Relaxed structures from a DFT study of gaseous SeOCl; name: chlorooxoselenium

They can include metastable forms and fragments. An ion may have rearranged or come apart. Learned potentials proposed many of the starting structures.

The neutral form of SeOCl (1 Cl, 1 O and 1 Se atoms, doublet), relaxed in ωB97X-D3(BJ):
3
pbc="F F F"
Se -0.429 0.462 -0.446
O -0.956 0.253 1.067
Cl 1.385 -0.715 -0.622

The cation of SeOCl (1 Cl, 1 O and 1 Se atoms, charge +1, singlet), relaxed in ωB97X-D3(BJ):
3
pbc="F F F"
Se -0.375 0.418 -0.455
O -0.968 0.295 0.989
Cl 1.343 -0.713 -0.534

The anion of SeOCl (1 Cl, 1 O and 1 Se atoms, charge -1, triplet), relaxed in ωB97X-D3(BJ):
3
pbc="F F F"
Se -0.327 0.152 0.176
O -1.684 0.785 0.892
Cl 2.011 -0.938 -1.068
